Relaxed structures from a DFT study of Zr(NEtMe)4 adsorbed on bare Ru(0001)

They can include metastable forms and reference structures, such as a clean host or a free molecule. Learned potentials proposed many of the starting structures, and made any amorphous part.

A slab (C12H32N4Ru100Zr), relaxed in r2SCAN+rVV10 with the first 50 atoms held:
149
Lattice="13.485 0 0 -6.7425 11.6784 0 0 0 30" pbc="T T F"
Ru 0 1.557 5
Ru 2.697 1.557 5
Ru 5.394 1.557 5
Ru 8.091 1.557 5
Ru 10.788 1.557 5
Ru -1.349 3.893 5
Ru 1.349 3.893 5
Ru 4.045 3.893 5
Ru 6.742 3.893 5
Ru 9.44 3.893 5
Ru -2.697 6.229 5
Ru 0 6.229 5
Ru 2.697 6.229 5
Ru 5.394 6.229 5
Ru 8.091 6.229 5
Ru -4.045 8.564 5
Ru -1.349 8.564 5
Ru 1.349 8.564 5
Ru 4.045 8.564 5
Ru 6.742 8.564 5
Ru -5.394 10.9 5
Ru -2.697 10.9 5
Ru 0 10.9 5
Ru 2.697 10.9 5
Ru 5.394 10.9 5
Ru 1.349 0.779 7.126
Ru 4.045 0.779 7.126
Ru 6.742 0.779 7.126
Ru 9.44 0.779 7.126
Ru 12.136 0.779 7.126
Ru 0 3.114 7.126
Ru 2.697 3.114 7.126
Ru 5.394 3.114 7.126
Ru 8.091 3.114 7.126
Ru 10.788 3.114 7.126
Ru -1.349 5.45 7.126
Ru 1.349 5.45 7.126
Ru 4.045 5.45 7.126
Ru 6.742 5.45 7.126
Ru 9.44 5.45 7.126
Ru -2.697 7.786 7.126
Ru 0 7.786 7.126
Ru 2.697 7.786 7.126
Ru 5.394 7.786 7.126
Ru 8.091 7.786 7.126
Ru -4.045 10.121 7.126
Ru -1.349 10.121 7.126
Ru 1.349 10.121 7.126
Ru 4.045 10.121 7.126
Ru 6.742 10.121 7.126
Ru 4.046 3.891 9.246
Ru 6.74 3.89 9.249
Ru 9.437 3.894 9.243
Ru -0.005 6.23 9.243
Ru 5.392 6.229 9.248
Ru 8.09 6.229 9.247
Ru -1.349 8.566 9.247
Ru 1.348 8.565 9.246
Ru 6.741 8.564 9.244
Ru -5.405 10.911 9.249
Ru -2.698 10.898 9.247
Ru -0.002 10.9 9.245
Ru 2.695 10.899 9.248
Ru 0.003 1.563 9.301
Ru 2.679 1.565 9.261
Ru 5.401 1.556 9.256
Ru 8.082 1.555 9.255
Ru 10.805 1.561 9.258
Ru -1.341 3.875 9.258
Ru 1.346 3.877 9.259
Ru -2.701 6.235 9.252
Ru 2.698 6.236 9.255
Ru -4.042 8.557 9.253
Ru 4.041 8.56 9.257
Ru 5.405 10.914 9.257
Ru 4.081 0.779 11.298
Ru 6.748 0.78 11.305
Ru 9.4 0.778 11.29
Ru 2.721 3.137 11.293
Ru 5.409 3.126 11.294
Ru 8.08 3.128 11.294
Ru 10.76 3.131 11.28
Ru 6.741 5.447 11.302
Ru -1.378 5.481 11.286
Ru 1.37 5.485 11.288
Ru 4.062 5.455 11.292
Ru 9.42 5.453 11.292
Ru -2.696 7.783 11.304
Ru -0.003 7.809 11.295
Ru 2.697 7.791 11.303
Ru 5.403 7.773 11.296
Ru 8.084 7.767 11.292
Ru -4.032 10.074 11.284
Ru -1.328 10.105 11.297
Ru 1.331 10.111 11.3
Ru 4.036 10.087 11.294
Ru 6.741 10.082 11.28
Ru 1.438 0.711 11.441
Ru 12.056 0.736 11.442
Ru 0.013 3.228 11.494
H 3.981 0.396 13.325
H 1.132 5.594 13.36
H 9.533 0.659 13.512
H -1.451 5.389 13.497
H -4.087 10.107 13.504
H 3.957 10.32 13.51
N 1.877 0.417 13.592
N 11.643 0.551 13.612
H 3.243 1.994 13.64
H 10.363 2.214 13.557
H 2.922 3.874 13.597
H -2.144 3.772 13.722
N -0.014 3.805 13.655
H -5.843 10.212 13.731
Zr 0.06 1.627 13.83
H 5.709 10.27 13.798
C 3.2 0.95 13.933
C 10.384 1.211 13.993
C -1.302 4.403 14.006
C -4.902 10.693 14
C 4.805 10.831 14.031
C 1.011 4.761 14.11
C 2.36 4.206 14.482
H 2.965 4.998 14.93
H 0.606 5.301 14.977
H -1.367 4.619 15.082
H -4.736 10.569 15.077
H 4.593 10.731 15.102
H 2.271 3.384 15.196
C 3.644 0.813 15.386
C 10.091 1.322 15.484
H 4.531 1.431 15.536
H 9.189 1.922 15.617
H -2.837 11.467 15.653
H 6.684 11.373 15.795
N 0.1 1.794 15.932
H 9.916 0.354 15.955
H 10.92 1.818 15.994
H 2.855 1.166 16.054
H 0.033 3.812 16.394
C 0.014 0.485 16.551
C 0.033 2.854 16.917
H 0.888 0.235 17.168
H 12.605 0.391 17.19
H -0.926 2.797 17.464
H 2.138 2.943 17.459
C 1.164 2.867 17.946
H 1.163 1.969 18.566
H 1.051 3.725 18.611

A slab (C12H32N4Ru100Zr), relaxed in r2SCAN+rVV10 with the first 50 atoms held:
149
Lattice="13.485 0 0 -6.7425 11.6784 0 0 0 30" pbc="T T F"
Ru 0 1.557 5
Ru 2.697 1.557 5
Ru 5.394 1.557 5
Ru 8.091 1.557 5
Ru 10.788 1.557 5
Ru -1.349 3.893 5
Ru 1.349 3.893 5
Ru 4.045 3.893 5
Ru 6.742 3.893 5
Ru 9.44 3.893 5
Ru -2.697 6.229 5
Ru 0 6.229 5
Ru 2.697 6.229 5
Ru 5.394 6.229 5
Ru 8.091 6.229 5
Ru -4.045 8.564 5
Ru -1.349 8.564 5
Ru 1.349 8.564 5
Ru 4.045 8.564 5
Ru 6.742 8.564 5
Ru -5.394 10.9 5
Ru -2.697 10.9 5
Ru 0 10.9 5
Ru 2.697 10.9 5
Ru 5.394 10.9 5
Ru 1.349 0.779 7.126
Ru 4.045 0.779 7.126
Ru 6.742 0.779 7.126
Ru 9.44 0.779 7.126
Ru 12.136 0.779 7.126
Ru 0 3.114 7.126
Ru 2.697 3.114 7.126
Ru 5.394 3.114 7.126
Ru 8.091 3.114 7.126
Ru 10.788 3.114 7.126
Ru -1.349 5.45 7.126
Ru 1.349 5.45 7.126
Ru 4.045 5.45 7.126
Ru 6.742 5.45 7.126
Ru 9.44 5.45 7.126
Ru -2.697 7.786 7.126
Ru 0 7.786 7.126
Ru 2.697 7.786 7.126
Ru 5.394 7.786 7.126
Ru 8.091 7.786 7.126
Ru -4.045 10.121 7.126
Ru -1.349 10.121 7.126
Ru 1.349 10.121 7.126
Ru 4.045 10.121 7.126
Ru 6.742 10.121 7.126
Ru 0.011 1.564 9.25
Ru 10.776 1.559 9.239
Ru -1.343 3.895 9.215
Ru 1.349 3.894 9.246
Ru 4.035 3.894 9.243
Ru 6.74 3.895 9.235
Ru -5.396 10.903 9.243
Ru -2.698 10.899 9.248
Ru 2.696 1.552 9.254
Ru 5.39 1.556 9.251
Ru 8.107 1.553 9.267
Ru 9.431 3.891 9.259
Ru -2.71 6.225 9.255
Ru 0.01 6.24 9.255
Ru 2.7 6.228 9.252
Ru 5.391 6.234 9.254
Ru 8.097 6.219 9.268
Ru -4.046 8.561 9.253
Ru -1.349 8.564 9.252
Ru 1.344 8.564 9.259
Ru 4.046 8.564 9.255
Ru 6.745 8.566 9.259
Ru -0.005 10.904 9.26
Ru 2.696 10.911 9.26
Ru 5.393 10.891 9.251
Ru 1.371 0.78 11.302
Ru 4.042 0.768 11.301
Ru 6.716 0.758 11.294
Ru 12.167 0.773 11.303
Ru 0.024 3.124 11.289
Ru 2.68 3.113 11.307
Ru 5.334 3.114 11.269
Ru 10.811 3.134 11.281
Ru -1.326 5.436 11.295
Ru 1.358 5.446 11.303
Ru 4.024 5.464 11.292
Ru 6.72 5.463 11.292
Ru -2.693 7.821 11.288
Ru 0.019 7.798 11.297
Ru 2.702 7.774 11.303
Ru 5.388 7.791 11.307
Ru 8.077 7.807 11.301
Ru -4.045 10.128 11.304
Ru -1.367 10.109 11.305
Ru 1.333 10.104 11.305
Ru 4.047 10.07 11.292
Ru 6.764 10.096 11.302
Ru 9.519 0.769 11.445
Ru 7.988 3.093 11.371
Ru 9.471 5.476 11.439
H 12.055 0.122 13.139
H 11.834 1.922 13.415
H 6.892 5.055 13.395
H -1.594 5.227 13.396
H 5.626 3.812 13.49
H 1.087 10.553 13.499
N 10.025 0.758 13.594
H 7.569 0.971 13.56
N 7.595 3.077 13.55
N 9.773 5.537 13.604
H -2.103 6.945 13.614
C 11.466 0.928 13.722
Zr 9.787 3.199 13.714
H 3.657 10.376 13.74
H 9.131 7.534 13.781
H 5.995 1.723 13.91
C 6.616 4.109 13.901
C -2.323 5.9 13.904
C 7.08 1.801 14.072
H 7.889 6.345 14.085
C 8.937 6.56 14.27
C 3.054 11.141 14.281
C 1.66 10.583 14.444
H 11.829 0.752 14.742
H 1.743 9.551 14.789
H -0.655 3.495 14.902
H -2.086 5.787 14.968
H 7.271 1.684 15.148
H 1.055 11.138 15.162
H 3.51 11.206 15.28
C 6.426 4.402 15.382
N 10.839 3.238 15.509
H 5.686 5.197 15.492
C -1.238 3.337 15.815
H 7.353 4.733 15.849
C 9.171 6.726 15.771
H 6.056 3.525 15.917
H -3.386 7.254 15.989
H 8.352 7.31 16.195
H -0.836 2.435 16.299
H 9.205 5.762 16.282
H 8.941 3.275 16.362
H -1.03 4.183 16.489
C 9.99 3.151 16.68
H 9.813 0.999 16.819
H 10.192 3.994 17.364
C 10.092 1.84 17.457
H 11.106 1.67 17.822
H 9.425 1.851 18.321

The free adsorbate (C12H32N4Zr), relaxed in r2SCAN+rVV10:
49
C12H32N4Zr
Zr -0.207 0.036 -0.209
C 3.272 -1.846 0.594
C 2.8 -0.605 -0.158
N 1.557 -0.781 -0.885
C 1.687 -1.606 -2.068
H 2.506 -2.166 1.304
H 3.475 -2.673 -0.087
H 4.191 -1.639 1.148
H 3.591 -0.271 -0.851
H 2.669 0.212 0.564
H 0.732 -1.659 -2.598
H 2.431 -1.19 -2.765
H 1.992 -2.638 -1.844
C 1.677 0.526 3.466
C 0.578 1.069 2.555
N -0.191 0.049 1.863
C -1.001 -0.76 2.747
H 2.359 -0.116 2.906
H 1.261 -0.06 4.286
H 2.253 1.344 3.904
H -0.094 1.711 3.15
H 1.034 1.728 1.803
H -0.405 -1.397 3.414
H -1.651 -1.419 2.167
H -1.649 -0.137 3.386
C 1.647 2.4 -2.214
C 0.363 2.959 -1.631
N -0.375 1.979 -0.869
C -1.591 2.533 -0.302
H 1.44 1.551 -2.869
H 2.317 2.052 -1.425
H 2.167 3.165 -2.793
H 0.598 3.83 -0.994
H -0.269 3.35 -2.445
H -2.127 1.78 0.294
H -2.29 2.879 -1.079
H -1.389 3.383 0.368
C -4.288 -0.885 -0.83
C -2.996 -0.727 -1.629
N -1.798 -1.066 -0.889
C -1.658 -2.477 -0.589
H -5.149 -0.574 -1.425
H -4.253 -0.273 0.074
H -4.452 -1.921 -0.53
H -2.906 0.311 -1.963
H -3.059 -1.343 -2.541
H -1.686 -3.094 -1.5
H -2.429 -2.857 0.095
H -0.689 -2.669 -0.106

A slab (C12H32N4Ru100Zr), relaxed in rev-vdW-DF2 with the first 50 atoms held:
149
Lattice="13.5565 0 0 -6.7782 11.7403 0 0 0 30.159" pbc="T T F"
Ru 0 1.565 5.027
Ru 2.711 1.565 5.027
Ru 5.423 1.565 5.027
Ru 8.134 1.565 5.027
Ru 10.845 1.565 5.027
Ru -1.356 3.914 5.027
Ru 1.356 3.914 5.027
Ru 4.066 3.914 5.027
Ru 6.778 3.914 5.027
Ru 9.49 3.914 5.027
Ru -2.711 6.262 5.027
Ru 0 6.262 5.027
Ru 2.711 6.262 5.027
Ru 5.423 6.262 5.027
Ru 8.134 6.262 5.027
Ru -4.066 8.609 5.027
Ru -1.356 8.609 5.027
Ru 1.356 8.609 5.027
Ru 4.066 8.609 5.027
Ru 6.778 8.609 5.027
Ru -5.423 10.958 5.027
Ru -2.711 10.958 5.027
Ru 0 10.958 5.027
Ru 2.711 10.958 5.027
Ru 5.423 10.958 5.027
Ru 1.356 0.783 7.164
Ru 4.066 0.783 7.164
Ru 6.778 0.783 7.164
Ru 9.49 0.783 7.164
Ru 12.2 0.783 7.164
Ru 0 3.131 7.164
Ru 2.711 3.131 7.164
Ru 5.423 3.131 7.164
Ru 8.134 3.131 7.164
Ru 10.845 3.131 7.164
Ru -1.356 5.479 7.164
Ru 1.356 5.479 7.164
Ru 4.066 5.479 7.164
Ru 6.778 5.479 7.164
Ru 9.49 5.479 7.164
Ru -2.711 7.827 7.164
Ru 0 7.827 7.164
Ru 2.711 7.827 7.164
Ru 5.423 7.827 7.164
Ru 8.134 7.827 7.164
Ru -4.066 10.175 7.164
Ru -1.356 10.175 7.164
Ru 1.356 10.175 7.164
Ru 4.066 10.175 7.164
Ru 6.778 10.175 7.164
Ru 2.692 1.573 9.309
Ru 5.43 1.565 9.302
Ru 8.125 1.564 9.301
Ru 10.863 1.569 9.308
Ru -1.348 3.896 9.307
Ru 1.352 3.898 9.308
Ru 4.066 3.912 9.295
Ru 6.775 3.912 9.296
Ru 9.488 3.915 9.292
Ru -2.716 6.267 9.298
Ru -0.005 6.264 9.29
Ru 2.712 6.269 9.301
Ru 5.42 6.262 9.294
Ru 8.133 6.262 9.294
Ru -4.064 8.603 9.299
Ru -1.356 8.612 9.295
Ru 1.355 8.611 9.294
Ru 4.063 8.606 9.303
Ru 6.776 8.61 9.292
Ru -5.435 10.97 9.299
Ru -2.712 10.956 9.294
Ru -0.002 10.958 9.293
Ru 2.709 10.957 9.295
Ru 5.433 10.973 9.306
Ru 0.003 1.571 9.352
Ru 9.449 0.781 11.35
Ru 10.816 3.148 11.343
Ru -1.384 5.512 11.345
Ru 1.375 5.517 11.346
Ru -4.052 10.128 11.343
Ru 6.775 10.137 11.342
Ru 4.103 0.783 11.356
Ru 6.783 0.783 11.366
Ru 5.436 3.143 11.355
Ru 8.124 3.144 11.355
Ru 2.734 3.154 11.355
Ru 4.08 5.484 11.353
Ru 6.776 5.477 11.362
Ru 9.471 5.482 11.353
Ru -2.711 7.825 11.365
Ru -0.003 7.848 11.357
Ru 2.711 7.832 11.364
Ru 5.43 7.816 11.357
Ru 8.127 7.811 11.353
Ru 4.054 10.141 11.351
Ru -1.338 10.16 11.358
Ru 1.341 10.166 11.361
Ru 1.442 0.717 11.508
Ru 12.122 0.74 11.512
Ru 0.014 3.244 11.562
H 4 0.426 13.385
H 1.125 5.616 13.445
H 9.598 0.663 13.575
H -1.459 5.412 13.557
H -4.099 10.178 13.571
H 4.006 10.37 13.605
N 1.887 0.429 13.67
N 11.716 0.555 13.692
H 3.244 2.028 13.71
H 10.433 2.227 13.653
N -0.019 3.821 13.742
H 2.935 3.915 13.69
H -2.159 3.786 13.79
H -5.865 10.275 13.817
Zr 0.062 1.638 13.911
H 5.771 10.336 13.874
C 3.212 0.976 14.006
C 10.45 1.212 14.078
C -1.314 4.423 14.08
C -4.918 10.763 14.082
C 4.859 10.893 14.122
C 1.006 4.783 14.206
C 2.363 4.238 14.582
H 2.96 5.041 15.042
H 0.591 5.324 15.078
H -1.389 4.649 15.162
H -4.74 10.639 15.165
H 4.662 10.797 15.204
H 2.282 3.406 15.297
C 3.679 0.84 15.457
C 10.138 1.297 15.572
H 4.583 1.455 15.588
H 9.23 1.903 15.703
H -2.839 11.548 15.727
H 6.767 11.392 15.933
H 9.949 0.315 16.027
N 0.096 1.769 16.028
H 2.903 1.207 16.145
H 10.966 1.784 16.109
H -0.047 3.802 16.47
C 0.045 0.465 16.674
C -0.003 2.843 17.005
H 0.933 0.251 17.3
H 12.707 0.365 17.327
H 2.112 3.024 17.535
H -0.962 2.754 17.565
C 1.136 2.915 18.03
H 1.175 2.023 18.67
H 0.99 3.786 18.687

A slab (C12H32N4Ru100Zr), relaxed in vdW-DF2 with the first 50 atoms held:
149
Lattice="13.9732 0 0 -6.9866 12.1011 0 0 0 31.086" pbc="T T F"
Ru 0 1.613 5.181
Ru 2.795 1.613 5.181
Ru 5.589 1.613 5.181
Ru 8.384 1.613 5.181
Ru 11.178 1.613 5.181
Ru -1.398 4.034 5.181
Ru 1.398 4.034 5.181
Ru 4.191 4.034 5.181
Ru 6.986 4.034 5.181
Ru 9.782 4.034 5.181
Ru -2.795 6.455 5.181
Ru 0 6.455 5.181
Ru 2.795 6.455 5.181
Ru 5.589 6.455 5.181
Ru 8.384 6.455 5.181
Ru -4.191 8.874 5.181
Ru -1.398 8.874 5.181
Ru 1.398 8.874 5.181
Ru 4.191 8.874 5.181
Ru 6.986 8.874 5.181
Ru -5.589 11.295 5.181
Ru -2.795 11.295 5.181
Ru 0 11.295 5.181
Ru 2.795 11.295 5.181
Ru 5.589 11.295 5.181
Ru 1.398 0.807 7.384
Ru 4.191 0.807 7.384
Ru 6.986 0.807 7.384
Ru 9.782 0.807 7.384
Ru 12.575 0.807 7.384
Ru 0 3.227 7.384
Ru 2.795 3.227 7.384
Ru 5.589 3.227 7.384
Ru 8.384 3.227 7.384
Ru 11.178 3.227 7.384
Ru -1.398 5.647 7.384
Ru 1.398 5.647 7.384
Ru 4.191 5.647 7.384
Ru 6.986 5.647 7.384
Ru 9.782 5.647 7.384
Ru -2.795 8.068 7.384
Ru 0 8.068 7.384
Ru 2.795 8.068 7.384
Ru 5.589 8.068 7.384
Ru 8.384 8.068 7.384
Ru -4.191 10.487 7.384
Ru -1.398 10.487 7.384
Ru 1.398 10.487 7.384
Ru 4.191 10.487 7.384
Ru 6.986 10.487 7.384
Ru 2.765 1.618 9.603
Ru 5.594 1.615 9.585
Ru 8.374 1.615 9.583
Ru 11.201 1.614 9.6
Ru -1.385 4.014 9.598
Ru 1.385 4.016 9.6
Ru 4.189 4.034 9.582
Ru 6.982 4.034 9.579
Ru 9.777 4.037 9.579
Ru -2.801 6.46 9.58
Ru -0.006 6.457 9.57
Ru 2.793 6.461 9.583
Ru 5.585 6.455 9.578
Ru 8.38 6.456 9.578
Ru -4.191 8.869 9.581
Ru -1.399 8.878 9.577
Ru 1.395 8.877 9.577
Ru 4.187 8.873 9.585
Ru 6.983 8.875 9.58
Ru -5.604 11.315 9.593
Ru -2.797 11.295 9.572
Ru -0.003 11.296 9.576
Ru 2.791 11.295 9.573
Ru 5.598 11.319 9.599
Ru 0 1.62 9.666
Ru 4.233 0.806 11.686
Ru 6.988 0.807 11.711
Ru 9.734 0.8 11.681
Ru 5.595 3.236 11.701
Ru 8.375 3.239 11.701
Ru 11.146 3.248 11.685
Ru 2.815 3.25 11.698
Ru 6.982 5.648 11.707
Ru -1.424 5.688 11.678
Ru 1.41 5.692 11.682
Ru 4.2 5.652 11.699
Ru 9.766 5.651 11.699
Ru -2.794 8.068 11.71
Ru -0.005 8.084 11.701
Ru 2.792 8.075 11.71
Ru 5.592 8.062 11.703
Ru 8.377 8.058 11.699
Ru -4.17 10.445 11.676
Ru -1.389 10.48 11.703
Ru 1.386 10.483 11.704
Ru 4.169 10.456 11.685
Ru 6.979 10.451 11.687
Ru 1.49 0.738 11.912
Ru 12.483 0.765 11.914
Ru 0.013 3.352 11.957
H 4.006 0.53 14.017
H 1.05 5.723 14.063
N 1.891 0.461 14.231
H 9.983 0.666 14.246
H 10.753 2.235 14.201
H -1.529 5.436 14.206
H -4.294 10.574 14.213
N 12.106 0.606 14.254
H 3.237 2.078 14.334
H -2.177 3.809 14.345
N -0.03 3.897 14.327
H 2.911 4.057 14.266
H -6.05 10.649 14.339
H 4.225 10.76 14.254
H 5.976 10.751 14.441
Zr 0.058 1.698 14.467
C 3.222 1.032 14.621
C 10.814 1.256 14.672
C -1.371 4.455 14.683
C -5.132 11.135 14.661
C 5.073 11.288 14.72
C 0.976 4.91 14.809
C 2.375 4.406 15.152
H 2.958 5.238 15.558
H 0.559 5.389 15.704
H -5.044 11.035 15.747
H -1.464 4.602 15.766
H 4.945 11.221 15.804
H 2.349 3.611 15.899
C 3.637 0.905 16.103
C 10.573 1.422 16.188
H 4.543 1.498 16.254
H 9.62 1.94 16.326
H -3.12 11.978 16.384
N 0.101 1.76 16.624
H 6.987 11.732 16.622
H 10.507 0.466 16.71
H 11.361 2.017 16.651
H 2.859 1.288 16.765
H -0.082 3.806 17.051
C 0.052 0.462 17.326
C -0.012 2.867 17.595
H 0.935 0.286 17.956
H 13.138 0.394 17.976
H 2.106 3.119 18.113
H -0.953 2.761 18.164
C 1.146 2.99 18.616
H 1.215 2.117 19.267
H 0.977 3.863 19.252
